Relaxed surfaces of Fe2TiO5 (Cmcm)

Miller indices refer to the conventional cell with roughly a = 3.7 Å, b = 9.8 Å, c = 9.9 Å. A slab's termination, or an adsorbate's site, needn't be the most stable one. Unless it was free, the lattice is the bulk crystal's, which may come from another functional.

A (011) slab with H2O added as an adsorbate (24 Fe, 2 H, 61 O and 12 Ti atoms), relaxed in r2SCAN with the first 30 atoms held:
99
Lattice="7.4008 0 0 3.6554 14.0045 0 0 0 25.1665" pbc="T T F"
O 3.656 10.351 6.21
O 7.359 10.353 6.211
O 5.511 8.071 6.53
O 9.21 8.069 6.528
Ti 5.507 9.849 6.668
Ti 9.208 9.846 6.668
O 5.505 12.054 6.832
O 9.205 12.053 6.845
Fe 3.653 12.422 6.823
Fe 7.351 12.42 6.823
O 3.705 0.287 7.162
O 7.404 0.287 7.165
O 1.848 4.501 7.61
O 5.549 4.501 7.609
Fe 1.819 6.531 7.569
Fe 5.519 6.53 7.568
O 3.672 6.287 7.988
O 7.372 6.286 7.988
Fe 3.685 4.157 8.187
Fe 7.385 4.157 8.187
O 5.51 10 8.472
O 9.212 9.996 8.473
O 3.676 12.312 8.828
O 7.374 12.313 8.83
Ti 3.714 0.559 8.899
Ti 7.415 0.56 8.903
O 3.706 2.411 8.991
O 7.405 2.411 8.991
Fe 5.511 11.969 9.109
Fe 9.212 11.967 9.1
O 5.566 0.049 9.472
O 1.866 0.051 9.474
O 5.528 7.031 9.602
O 9.228 7.029 9.608
O 3.686 4.707 10.091
O 7.392 4.707 10.091
Ti 3.676 6.551 10.071
Ti 7.374 6.551 10.07
Fe 5.531 9.124 10.153
Fe 9.231 9.122 10.154
O 3.677 8.651 10.393
O 7.377 8.651 10.393
O 5.546 11.046 10.767
O 9.246 11.043 10.763
Fe 3.703 2.971 11.015
Fe 7.402 2.971 11.016
O 3.717 0.876 11.181
O 7.42 0.875 11.181
O 1.849 2.734 11.49
O 5.55 2.731 11.469
Fe 1.866 0.638 11.648
Fe 5.566 0.64 11.646
O 3.699 6.567 11.906
O 7.364 6.566 11.906
O 5.548 8.967 12.271
O 9.247 8.96 12.272
Fe 3.696 8.488 12.504
Fe 7.394 8.487 12.505
Ti 5.55 11.059 12.602
Ti 9.25 11.058 12.597
O 5.535 12.908 12.575
O 9.235 12.904 12.568
O 3.697 10.584 13.064
O 7.397 10.583 13.065
O 3.701 3.557 13.192
O 7.403 3.554 13.193
Fe 3.731 5.645 13.577
Fe 7.391 5.642 13.577
O 1.863 1.203 13.679
O 5.563 1.196 13.662
Ti 1.853 3.054 13.754
Ti 5.552 3.056 13.772
O 1.846 5.308 13.821
O 5.552 5.274 13.871
O 3.723 7.636 14.194
O 7.405 7.627 14.196
Fe 5.539 13.46 14.475
Fe 9.239 13.461 14.466
O 5.553 11.333 14.678
O 9.253 11.333 14.676
Fe 3.704 11.09 15.094
Fe 7.407 11.088 15.094
O 3.675 13.12 15.059
O 7.377 13.119 15.059
O 1.859 3.331 15.499
O 5.556 3.265 15.509
Fe 1.874 5.206 15.81
O 3.716 5.574 15.79
O 7.425 5.572 15.823
Fe 5.567 5.202 15.964
Ti 3.717 7.781 15.995
Ti 7.418 7.777 15.994
O 3.714 9.558 16.146
O 7.416 9.554 16.144
O 5.567 7.275 16.477
O 9.269 7.275 16.457
H 5.629 3.386 17.467
O 5.59 4.251 17.919
H 6.417 4.342 18.403

A (011) slab with H2O added as an adsorbate (24 Fe, 2 H, 61 O and 12 Ti atoms), relaxed in r2SCAN with the first 30 atoms held:
99
Lattice="7.4008 0 0 3.6554 14.0045 0 0 0 25.1665" pbc="T T F"
O 3.656 10.351 6.21
O 7.359 10.353 6.211
O 5.511 8.071 6.53
O 9.21 8.069 6.528
Ti 5.507 9.849 6.668
Ti 9.208 9.846 6.668
O 5.505 12.054 6.832
O 9.205 12.053 6.845
Fe 3.653 12.422 6.823
Fe 7.351 12.42 6.823
O 3.705 0.287 7.162
O 7.404 0.287 7.165
O 1.848 4.501 7.61
O 5.549 4.501 7.609
Fe 1.819 6.531 7.569
Fe 5.519 6.53 7.568
O 3.672 6.287 7.988
O 7.372 6.286 7.988
Fe 3.685 4.157 8.187
Fe 7.385 4.157 8.187
O 5.51 10 8.472
O 9.212 9.996 8.473
O 3.676 12.312 8.828
O 7.374 12.313 8.83
Ti 3.714 0.559 8.899
Ti 7.415 0.56 8.903
O 3.706 2.411 8.991
O 7.405 2.411 8.991
Fe 5.511 11.969 9.109
Fe 9.212 11.967 9.1
O 1.866 0.06 9.483
O 5.565 0.054 9.478
O 5.529 7.038 9.593
O 9.228 7.035 9.604
O 3.682 4.714 10.083
O 7.396 4.715 10.083
Ti 3.675 6.57 10.059
Ti 7.376 6.57 10.063
Fe 5.531 9.14 10.165
Fe 9.232 9.158 10.184
O 3.679 8.653 10.396
O 7.379 8.654 10.4
O 5.547 11.046 10.763
O 9.247 11.068 10.779
Fe 3.678 2.969 10.975
Fe 7.416 2.976 10.979
O 3.727 0.895 11.184
O 7.409 0.89 11.184
O 1.845 2.74 11.455
O 5.549 2.798 11.497
Fe 1.861 0.617 11.64
Fe 5.562 0.592 11.658
O 3.707 6.57 11.899
O 7.353 6.567 11.903
O 9.251 8.943 12.272
O 5.549 8.973 12.282
Fe 3.685 8.508 12.524
Fe 7.407 8.508 12.52
Ti 5.553 11.05 12.62
Ti 9.254 11.159 12.637
O 5.536 12.901 12.566
O 9.247 12.949 12.635
O 3.69 3.581 13.149
O 3.683 10.586 13.063
O 7.42 10.591 13.061
O 7.406 3.581 13.152
Fe 3.71 5.656 13.55
O 1.86 1.211 13.644
O 5.549 1.262 13.627
Ti 5.547 3.058 13.556
Fe 7.411 5.658 13.563
Ti 1.848 3.042 13.732
O 1.848 5.321 13.846
O 5.543 5.244 13.898
O 3.726 7.588 14.2
O 7.398 7.595 14.198
Fe 5.548 13.45 14.472
O 5.556 11.248 14.646
O 9.261 11.374 14.734
Fe 9.247 13.628 14.796
Fe 3.707 11.085 15.103
Fe 7.419 11.098 15.1
O 3.759 13.084 15.089
O 7.31 13.081 15.063
O 5.561 3.216 15.489
O 1.853 3.307 15.474
Fe 1.873 5.174 15.842
Fe 5.571 5.199 15.877
O 3.718 5.519 15.89
O 7.417 5.521 15.868
H 5.573 2.314 15.959
Ti 3.711 7.757 16.007
Ti 7.42 7.766 16.005
O 3.715 9.522 16.139
O 7.416 9.53 16.136
O 5.642 0.748 16.337
O 9.264 7.249 16.446
O 5.567 7.228 16.462
H 6.505 0.663 16.756

A (011) slab with H2O added as an adsorbate (24 Fe, 2 H, 61 O and 12 Ti atoms), relaxed in r2SCAN with the first 30 atoms held:
99
Lattice="7.4008 0 0 3.6554 14.0045 0 0 0 25.1665" pbc="T T F"
O 3.656 10.351 6.21
O 7.359 10.353 6.211
O 5.511 8.071 6.53
O 9.21 8.069 6.528
Ti 5.507 9.849 6.668
Ti 9.208 9.846 6.668
O 5.505 12.054 6.832
O 9.205 12.053 6.845
Fe 3.653 12.422 6.823
Fe 7.351 12.42 6.823
O 3.705 0.287 7.162
O 7.404 0.287 7.165
O 1.848 4.501 7.61
O 5.549 4.501 7.609
Fe 1.819 6.531 7.569
Fe 5.519 6.53 7.568
O 3.672 6.287 7.988
O 7.372 6.286 7.988
Fe 3.685 4.157 8.187
Fe 7.385 4.157 8.187
O 5.51 10 8.472
O 9.212 9.996 8.473
O 3.676 12.312 8.828
O 7.374 12.313 8.83
Ti 3.714 0.559 8.899
Ti 7.415 0.56 8.903
O 3.706 2.411 8.991
O 7.405 2.411 8.991
Fe 5.511 11.969 9.109
Fe 9.212 11.967 9.1
O 1.865 0.053 9.477
O 5.565 0.051 9.471
O 5.529 7.036 9.597
O 9.228 7.037 9.6
O 3.686 4.712 10.087
O 7.392 4.712 10.087
Ti 3.674 6.562 10.059
Ti 7.376 6.561 10.061
Fe 5.532 9.131 10.159
Fe 9.232 9.142 10.171
O 3.679 8.655 10.395
O 7.379 8.655 10.397
O 5.548 11.043 10.765
O 9.248 11.066 10.778
Fe 3.694 2.968 10.997
Fe 7.404 2.971 11.001
O 3.72 0.879 11.18
O 7.415 0.879 11.182
O 1.847 2.733 11.473
O 5.548 2.756 11.484
Fe 1.863 0.626 11.641
Fe 5.563 0.624 11.662
O 3.685 6.571 11.897
O 7.372 6.57 11.897
O 5.55 8.968 12.281
O 9.252 8.955 12.271
Fe 3.689 8.496 12.517
Fe 7.405 8.496 12.515
Ti 5.555 11.047 12.612
Ti 9.257 11.117 12.617
O 5.537 12.896 12.568
O 9.246 12.935 12.635
O 3.688 10.584 13.068
O 7.418 10.587 13.067
O 3.693 3.569 13.175
O 7.402 3.567 13.174
O 5.548 1.224 13.638
Fe 3.708 5.649 13.55
Fe 7.412 5.649 13.554
O 1.86 1.201 13.664
Ti 1.848 3.043 13.747
Ti 5.546 3.055 13.691
O 1.845 5.31 13.841
O 5.544 5.287 13.846
O 3.717 7.6 14.196
O 7.408 7.602 14.194
Fe 5.55 13.444 14.464
Fe 9.231 13.521 14.637
O 5.56 11.264 14.658
O 9.263 11.376 14.724
Fe 3.714 11.069 15.103
Fe 7.414 11.073 15.101
O 3.748 13.089 15.091
O 7.331 13.088 15.058
O 1.848 3.308 15.49
O 5.557 3.258 15.483
Fe 1.869 5.183 15.838
Fe 5.569 5.159 15.836
O 7.41 5.534 15.848
O 3.72 5.532 15.852
Ti 3.717 7.75 16.002
Ti 7.412 7.752 16
H 5.601 1.691 16.143
O 3.708 9.525 16.141
O 7.425 9.527 16.138
O 5.731 0.73 16.374
O 5.564 7.249 16.455
O 9.264 7.238 16.451
H 6.666 0.649 16.597

A (011) slab with NH3 added as an adsorbate (24 Fe, 3 H, 1 N, 60 O and 12 Ti atoms), relaxed in r2SCAN with the first 30 atoms held:
100
Lattice="7.4008 0 0 3.6554 14.0045 0 0 0 25.1665" pbc="T T F"
O 3.656 10.351 6.21
O 7.359 10.353 6.211
O 5.511 8.071 6.53
O 9.21 8.069 6.528
Ti 5.507 9.849 6.668
Ti 9.208 9.846 6.668
O 5.505 12.054 6.832
O 9.205 12.053 6.845
Fe 3.653 12.422 6.823
Fe 7.351 12.42 6.823
O 3.705 0.287 7.162
O 7.404 0.287 7.165
O 1.848 4.501 7.61
O 5.549 4.501 7.609
Fe 1.819 6.531 7.569
Fe 5.519 6.53 7.568
O 3.672 6.287 7.988
O 7.372 6.286 7.988
Fe 3.685 4.157 8.187
Fe 7.385 4.157 8.187
O 5.51 10 8.472
O 9.212 9.996 8.473
O 3.676 12.312 8.828
O 7.374 12.313 8.83
Ti 3.714 0.559 8.899
Ti 7.415 0.56 8.903
O 3.706 2.411 8.991
O 7.405 2.411 8.991
Fe 5.511 11.969 9.109
Fe 9.212 11.967 9.1
O 5.566 0.05 9.472
O 1.866 0.05 9.472
O 5.527 7.029 9.607
O 9.228 7.032 9.602
O 3.691 4.707 10.091
O 7.387 4.707 10.091
Ti 3.674 6.551 10.072
Ti 7.376 6.552 10.068
Fe 5.53 9.122 10.152
Fe 9.231 9.123 10.154
O 3.678 8.651 10.394
O 7.376 8.652 10.393
O 5.544 11.039 10.765
O 9.246 11.048 10.764
Fe 3.704 2.971 11.014
Fe 7.402 2.972 11.016
O 3.719 0.875 11.182
O 7.418 0.875 11.182
O 1.85 2.735 11.474
O 5.55 2.729 11.483
Fe 1.866 0.64 11.649
Fe 5.566 0.64 11.648
O 3.667 6.567 11.907
O 7.398 6.568 11.903
O 5.547 8.958 12.278
O 9.248 8.968 12.268
Fe 3.693 8.486 12.507
Fe 7.396 8.487 12.506
Ti 5.549 11.056 12.601
Ti 9.25 11.06 12.597
O 5.535 12.9 12.568
O 9.236 12.91 12.575
O 3.695 10.583 13.065
O 7.398 10.584 13.064
O 3.71 3.553 13.195
O 7.396 3.553 13.191
Fe 3.683 5.645 13.582
Fe 7.437 5.643 13.571
O 1.863 1.192 13.655
O 5.564 1.205 13.688
Ti 1.854 3.057 13.756
Ti 5.554 3.055 13.773
O 5.548 5.32 13.824
O 1.849 5.26 13.855
O 3.687 7.629 14.198
O 7.437 7.628 14.195
Fe 5.538 13.462 14.466
Fe 9.239 13.459 14.473
O 5.552 11.332 14.675
O 9.253 11.332 14.678
Fe 3.706 11.086 15.093
Fe 7.405 11.087 15.092
O 3.676 13.119 15.063
O 7.375 13.119 15.062
O 1.861 3.255 15.495
O 5.565 3.347 15.518
Fe 5.571 5.233 15.803
O 3.712 5.573 15.819
O 7.427 5.571 15.817
Fe 1.869 5.132 15.982
Ti 3.705 7.777 15.997
Ti 7.43 7.778 15.994
O 3.722 9.557 16.148
O 7.406 9.557 16.146
O 5.569 7.267 16.464
O 9.267 7.309 16.506
N 1.863 4.502 18.044
H 1.123 3.818 18.148
H 2.739 4.031 18.24
H 1.729 5.249 18.714

A (011) slab with NH3 added as an adsorbate (24 Fe, 3 H, 1 N, 60 O and 12 Ti atoms), relaxed in r2SCAN with the first 30 atoms held:
100
Lattice="7.4008 0 0 3.6554 14.0045 0 0 0 25.1665" pbc="T T F"
O 3.656 10.351 6.21
O 7.359 10.353 6.211
O 5.511 8.071 6.53
O 9.21 8.069 6.528
Ti 5.507 9.849 6.668
Ti 9.208 9.846 6.668
O 5.505 12.054 6.832
O 9.205 12.053 6.845
Fe 3.653 12.422 6.823
Fe 7.351 12.42 6.823
O 3.705 0.287 7.162
O 7.404 0.287 7.165
O 1.848 4.501 7.61
O 5.549 4.501 7.609
Fe 1.819 6.531 7.569
Fe 5.519 6.53 7.568
O 3.672 6.287 7.988
O 7.372 6.286 7.988
Fe 3.685 4.157 8.187
Fe 7.385 4.157 8.187
O 5.51 10 8.472
O 9.212 9.996 8.473
O 3.676 12.312 8.828
O 7.374 12.313 8.83
Ti 3.714 0.559 8.899
Ti 7.415 0.56 8.903
O 3.706 2.411 8.991
O 7.405 2.411 8.991
Fe 5.511 11.969 9.109
Fe 9.212 11.967 9.1
O 1.866 0.051 9.477
O 5.566 0.051 9.474
O 5.525 7.036 9.597
O 9.23 7.035 9.598
Ti 7.374 6.567 10.047
O 3.691 4.707 10.086
O 7.389 4.715 10.091
Ti 3.675 6.555 10.068
Fe 5.54 9.126 10.161
Fe 9.22 9.125 10.161
O 7.378 8.65 10.385
O 3.676 8.653 10.403
O 5.548 11.046 10.768
O 9.243 11.046 10.766
Fe 3.704 2.975 11.011
Fe 7.403 2.979 11.016
O 3.719 0.878 11.184
O 7.419 0.881 11.185
O 1.853 2.738 11.481
O 5.548 2.737 11.483
Fe 1.866 0.641 11.646
Fe 5.566 0.641 11.649
O 3.677 6.552 11.9
O 7.38 6.586 11.888
O 5.557 8.961 12.28
O 9.238 8.961 12.286
Fe 3.694 8.487 12.491
Fe 7.393 8.473 12.585
Ti 5.55 11.058 12.602
Ti 9.249 11.058 12.599
O 5.536 12.908 12.574
O 9.232 12.909 12.575
O 3.697 10.585 13.059
O 7.397 10.582 13.075
O 3.702 3.578 13.207
O 7.405 3.563 13.184
Fe 7.415 5.681 13.526
Fe 3.717 5.639 13.582
O 1.864 1.203 13.674
O 5.565 1.206 13.677
Ti 1.846 3.053 13.765
Ti 5.563 3.059 13.769
O 1.826 5.32 13.857
O 5.572 5.314 13.852
O 3.718 7.619 14.165
O 7.409 7.566 14.254
Fe 5.539 13.463 14.473
Fe 9.24 13.464 14.473
O 5.552 11.338 14.678
O 9.253 11.338 14.678
Fe 3.705 11.092 15.092
Fe 7.406 11.093 15.09
O 3.676 13.123 15.061
O 7.376 13.122 15.062
O 1.845 3.323 15.501
O 5.583 3.328 15.505
Fe 1.857 5.202 15.836
Fe 5.591 5.206 15.849
O 3.72 5.538 15.804
Ti 3.717 7.785 15.963
O 7.418 5.57 16.067
Ti 7.418 7.773 16.129
O 7.413 9.561 16.144
O 3.715 9.572 16.151
O 1.921 7.279 16.438
O 5.511 7.275 16.442
N 7.416 7.797 18.402
H 6.602 8.307 18.721
H 8.251 8.272 18.723
H 7.395 6.871 18.81

A (011) slab with NH3 added as an adsorbate (24 Fe, 3 H, 1 N, 60 O and 12 Ti atoms), relaxed in r2SCAN with the first 30 atoms held:
100
Lattice="7.4008 0 0 3.6554 14.0045 0 0 0 25.1665" pbc="T T F"
O 3.656 10.351 6.21
O 7.359 10.353 6.211
O 5.511 8.071 6.53
O 9.21 8.069 6.528
Ti 5.507 9.849 6.668
Ti 9.208 9.846 6.668
O 5.505 12.054 6.832
O 9.205 12.053 6.845
Fe 3.653 12.422 6.823
Fe 7.351 12.42 6.823
O 3.705 0.287 7.162
O 7.404 0.287 7.165
O 1.848 4.501 7.61
O 5.549 4.501 7.609
Fe 1.819 6.531 7.569
Fe 5.519 6.53 7.568
O 3.672 6.287 7.988
O 7.372 6.286 7.988
Fe 3.685 4.157 8.187
Fe 7.385 4.157 8.187
O 5.51 10 8.472
O 9.212 9.996 8.473
O 3.676 12.312 8.828
O 7.374 12.313 8.83
Ti 3.714 0.559 8.899
Ti 7.415 0.56 8.903
O 3.706 2.411 8.991
O 7.405 2.411 8.991
Fe 5.511 11.969 9.109
Fe 9.212 11.967 9.1
O 1.866 0.052 9.472
O 5.565 0.051 9.472
O 5.526 7.04 9.597
O 9.229 7.04 9.597
O 3.689 4.714 10.088
O 7.39 4.714 10.086
Ti 3.675 6.562 10.064
Ti 7.375 6.566 10.053
Fe 5.531 9.136 10.163
Fe 9.23 9.136 10.163
O 3.678 8.655 10.4
O 7.377 8.659 10.399
O 5.535 11.046 10.775
O 9.255 11.047 10.771
Fe 3.702 2.975 11.005
Fe 7.402 2.976 11.003
O 3.718 0.877 11.18
O 7.419 0.876 11.17
O 1.849 2.739 11.47
O 5.549 2.74 11.469
Fe 1.864 0.636 11.636
Fe 5.568 0.635 11.631
O 3.677 6.571 11.903
O 7.38 6.575 11.885
O 5.545 8.962 12.283
O 9.252 8.962 12.282
Fe 3.695 8.495 12.513
Fe 7.395 8.502 12.529
Ti 5.579 11.057 12.62
Ti 9.223 11.056 12.616
O 5.533 12.904 12.569
O 9.241 12.905 12.565
O 7.398 10.582 13.029
O 3.699 10.582 13.101
O 3.701 3.563 13.184
O 7.402 3.568 13.175
Fe 7.412 5.633 13.519
O 1.835 1.21 13.648
O 5.59 1.213 13.645
Fe 3.711 5.646 13.563
Ti 1.852 3.052 13.747
Ti 5.553 3.054 13.745
O 1.841 5.3 13.841
O 5.551 5.301 13.835
O 3.707 7.618 14.199
O 7.413 7.564 14.184
Fe 9.243 13.476 14.446
Fe 5.545 13.473 14.453
O 9.223 11.35 14.714
O 5.588 11.357 14.727
O 7.383 13.243 14.998
Fe 3.706 11.086 15.077
O 3.671 13.116 15.06
Fe 7.412 11.173 15.327
O 1.864 3.303 15.492
O 5.559 3.306 15.492
Fe 1.87 5.172 15.836
Fe 5.571 5.174 15.835
O 3.717 5.545 15.819
O 7.417 5.53 15.894
Ti 7.413 7.703 15.99
Ti 3.709 7.766 15.997
O 7.406 9.461 16.127
O 3.706 9.559 16.155
O 5.548 7.243 16.465
O 9.278 7.246 16.469
N 7.597 11.804 17.415
H 7.613 12.806 17.557
H 8.453 11.391 17.768
H 6.832 11.394 17.939

A (011) slab with NH3 added as an adsorbate (24 Fe, 3 H, 1 N, 60 O and 12 Ti atoms), relaxed in r2SCAN with the first 30 atoms held:
100
Lattice="7.4008 0 0 3.6554 14.0045 0 0 0 25.1665" pbc="T T F"
O 3.656 10.351 6.21
O 7.359 10.353 6.211
O 5.511 8.071 6.53
O 9.21 8.069 6.528
Ti 5.507 9.849 6.668
Ti 9.208 9.846 6.668
O 5.505 12.054 6.832
O 9.205 12.053 6.845
Fe 3.653 12.422 6.823
Fe 7.351 12.42 6.823
O 3.705 0.287 7.162
O 7.404 0.287 7.165
O 1.848 4.501 7.61
O 5.549 4.501 7.609
Fe 1.819 6.531 7.569
Fe 5.519 6.53 7.568
O 3.672 6.287 7.988
O 7.372 6.286 7.988
Fe 3.685 4.157 8.187
Fe 7.385 4.157 8.187
O 5.51 10 8.472
O 9.212 9.996 8.473
O 3.676 12.312 8.828
O 7.374 12.313 8.83
Ti 3.714 0.559 8.899
Ti 7.415 0.56 8.903
O 3.706 2.411 8.991
O 7.405 2.411 8.991
Fe 5.511 11.969 9.109
Fe 9.212 11.967 9.1
O 1.866 0.052 9.47
O 5.566 0.053 9.479
O 5.527 7.035 9.598
O 9.228 7.033 9.598
O 3.691 4.711 10.087
O 7.387 4.711 10.089
Ti 3.676 6.56 10.06
Ti 7.374 6.561 10.058
Fe 5.53 9.14 10.169
Fe 9.23 9.128 10.158
O 3.677 8.653 10.393
O 7.378 8.653 10.39
O 9.246 11.041 10.759
O 5.545 11.063 10.776
Fe 3.703 2.97 11.002
Fe 7.398 2.969 11.004
O 3.715 0.881 11.187
O 7.423 0.882 11.187
O 5.549 2.736 11.478
O 1.85 2.751 11.492
Fe 5.565 0.627 11.641
Fe 1.865 0.631 11.678
O 3.677 6.571 11.897
O 7.381 6.573 11.896
O 5.548 8.953 12.265
O 9.247 8.966 12.278
Fe 3.703 8.496 12.511
Fe 7.384 8.497 12.513
Ti 9.25 11.044 12.603
Ti 5.549 11.125 12.615
O 5.534 12.937 12.632
O 9.236 12.896 12.565
O 3.714 10.587 13.058
O 7.38 10.584 13.058
O 3.705 3.571 13.188
O 7.399 3.57 13.184
Fe 7.412 5.651 13.548
Fe 3.716 5.651 13.554
O 1.865 1.221 13.668
O 5.565 1.202 13.668
Ti 1.853 3.056 13.716
Ti 5.555 3.044 13.753
O 1.847 5.31 13.842
O 5.55 5.311 13.843
O 3.714 7.611 14.195
O 7.41 7.609 14.197
Fe 9.24 13.439 14.456
O 9.251 11.241 14.646
O 5.555 11.373 14.724
Fe 5.546 13.516 14.662
Fe 3.703 11.067 15.091
Fe 7.409 11.058 15.092
O 3.602 13.069 15.084
O 7.449 13.079 15.082
O 1.86 3.3 15.489
O 5.565 3.31 15.498
Fe 1.874 5.191 15.831
Fe 5.576 5.187 15.838
O 3.719 5.546 15.855
O 7.421 5.548 15.864
Ti 3.717 7.761 16
Ti 7.414 7.758 16.002
O 3.723 9.536 16.15
O 7.404 9.534 16.155
H 1.867 1.618 16.271
N 1.87 0.613 16.498
O 5.566 7.255 16.46
O 9.268 7.261 16.456
H 1.043 0.407 17.045
H 2.695 0.412 17.049

A (011) slab (24 Fe, 60 O and 12 Ti atoms), relaxed in r2SCAN with the first 30 atoms held:
96
Lattice="7.4008 0 0 3.6554 14.0045 0 0 0 25.1665" pbc="T T F"
O 3.656 10.351 6.21
O 7.359 10.353 6.211
O 5.511 8.071 6.53
O 9.21 8.069 6.528
Ti 5.507 9.849 6.668
Ti 9.208 9.846 6.668
O 5.505 12.054 6.832
O 9.205 12.053 6.845
Fe 3.653 12.422 6.823
Fe 7.351 12.42 6.823
O 3.705 0.287 7.162
O 7.404 0.287 7.165
O 1.848 4.501 7.61
O 5.549 4.501 7.609
Fe 1.819 6.531 7.569
Fe 5.519 6.53 7.568
O 3.672 6.287 7.988
O 7.372 6.286 7.988
Fe 3.685 4.157 8.187
Fe 7.385 4.157 8.187
O 5.51 10 8.472
O 9.212 9.996 8.473
O 3.676 12.312 8.828
O 7.374 12.313 8.83
Ti 3.714 0.559 8.899
Ti 7.415 0.56 8.903
O 3.706 2.411 8.991
O 7.405 2.411 8.991
Fe 5.511 11.969 9.109
Fe 9.212 11.967 9.1
O 1.865 0.051 9.473
O 5.566 0.052 9.475
O 5.527 7.034 9.6
O 9.227 7.032 9.602
O 3.689 4.709 10.09
O 7.387 4.708 10.09
Ti 3.674 6.556 10.063
Ti 7.374 6.556 10.063
Fe 5.53 9.127 10.156
Fe 9.23 9.127 10.157
O 3.676 8.652 10.394
O 7.377 8.652 10.394
O 5.544 11.045 10.767
O 9.245 11.047 10.765
Fe 3.702 2.972 11.013
Fe 7.401 2.973 11.015
O 3.718 0.879 11.185
O 7.418 0.879 11.185
O 1.85 2.736 11.486
O 5.549 2.735 11.484
Fe 1.865 0.642 11.652
Fe 5.565 0.637 11.65
O 3.678 6.568 11.9
O 7.379 6.569 11.899
O 5.546 8.961 12.273
O 9.247 8.963 12.275
Fe 3.694 8.489 12.513
Fe 7.393 8.49 12.513
Ti 5.549 11.062 12.605
Ti 9.249 11.06 12.602
O 5.536 12.907 12.574
O 9.235 12.907 12.576
O 3.695 10.581 13.064
O 7.397 10.58 13.064
O 3.701 3.561 13.198
O 7.402 3.561 13.195
Fe 3.711 5.646 13.56
Fe 7.411 5.645 13.558
O 1.862 1.199 13.675
O 5.564 1.2 13.677
Ti 5.553 3.05 13.768
Ti 1.853 3.051 13.767
O 1.846 5.306 13.843
O 5.547 5.305 13.842
O 3.711 7.613 14.194
O 7.41 7.613 14.194
Fe 5.539 13.459 14.478
Fe 9.238 13.459 14.479
O 5.551 11.329 14.676
O 9.25 11.327 14.678
Fe 3.703 11.086 15.1
Fe 7.405 11.083 15.099
O 3.675 13.113 15.057
O 7.375 13.116 15.056
O 1.862 3.323 15.504
O 5.564 3.322 15.505
Fe 1.871 5.193 15.848
Fe 5.572 5.192 15.846
O 3.718 5.561 15.84
O 7.419 5.562 15.843
Ti 3.715 7.767 15.999
Ti 7.415 7.765 15.999
O 3.715 9.546 16.136
O 7.409 9.546 16.135
O 5.565 7.266 16.457
O 9.266 7.268 16.454
